Relaxed crystal structures

Eu2RuRh4B4 (Fmmm), relaxed in r2SCAN:
{"group": "Fmmm", "cell": {"a": 5.467, "b": 9.995, "c": 11.202}, "sites": [["Eu", "8i", 0, 0, 0.3569], ["Ru", "4a", 0, 0, 0], ["Rh", "8e", 0.25, 0.25, 0], ["Rh", "8f", 0.25, 0.25, 0.25], ["B", "16m", 0, 0.1592, 0.1298]]}

EuOs4B4 (P42/n), relaxed in r2SCAN:
{"group": "P4_2/n", "origin": 2, "cell": {"a": 7.567, "c": 3.997}, "sites": [["Eu", "2b", 0.25, 0.25, 0.75], ["Os", "8g", 0.6054, 0.1416, 0.1367], ["B", "8g", 0.5862, 0.0321, 0.6384]]}

EuIr4B4 (P42/n), relaxed in r2SCAN:
{"group": "P4_2/n", "origin": 2, "cell": {"a": 7.662, "c": 3.953}, "sites": [["Eu", "2b", 0.25, 0.25, 0.75], ["Ir", "8g", 0.5934, 0.1397, 0.1433], ["B", "8g", 0.5927, 0.0281, 0.643]]}

EuRe4B4 (P42/n), relaxed in r2SCAN:
{"group": "P4_2/n", "origin": 2, "cell": {"a": 7.432, "c": 4.223}, "sites": [["Eu", "2b", 0.25, 0.25, 0.75], ["Re", "8g", 0.6181, 0.1231, 0.1124], ["B", "8g", 0.5778, 0.063, 0.6168]]}

EuRe2B6 (Immm), relaxed in r2SCAN:
{"group": "Immm", "cell": {"a": 3.131, "b": 6.833, "c": 8.585}, "sites": [["Eu", "2a", 0, 0, 0], ["Re", "4j", 0.5, 0, 0.3406], ["B", "4h", 0, 0.1534, 0.5], ["B", "8l", 0, 0.2424, 0.3087]]}

EuOs4B4 (P42/nmc), relaxed in r2SCAN:
{"group": "P4_2/nmc", "origin": 1, "cell": {"a": 5.403, "c": 7.415}, "sites": [["Eu", "2b", 0, 0, 0.5], ["Os", "8g", 0, 0.2459, 0.1358], ["B", "8g", 0, 0.3229, 0.8464]]}

EuRe2Os2B4 (P-4), relaxed in r2SCAN:
{"group": "P-4", "cell": {"a": 7.527, "c": 4.079}, "sites": [["Eu", "1b", 0, 0, 0.5], ["Eu", "1c", 0.5, 0.5, 0], ["Re", "4h", 0.3586, 0.8885, 0.8793], ["Os", "4h", 0.1457, 0.6103, 0.6238], ["B", "4h", 0.3343, 0.784, 0.3843], ["B", "4h", 0.1678, 0.7087, 0.1188]]}

Eu2Ir9B6 (P6/mmm), relaxed in r2SCAN:
{"group": "P6/mmm", "cell": {"a": 5.665, "c": 8.556}, "sites": [["Eu", "2e", 0, 0, 0.298], ["Ir", "3g", 0.5, 0, 0.5], ["Ir", "6i", 0.5, 0, 0.1636], ["B", "2c", "1/3", "2/3", 0], ["B", "4h", "1/3", "2/3", 0.332]]}

EuRe4B4 (P42212), relaxed in r2SCAN:
{"group": "P4_22_12", "cell": {"a": 7.429, "c": 4.221}, "sites": [["Eu", "2a", 0, 0, 0], ["Re", "8g", 0.381, 0.8599, 0.1074], ["B", "8g", 0.3186, 0.8211, 0.6154]]}
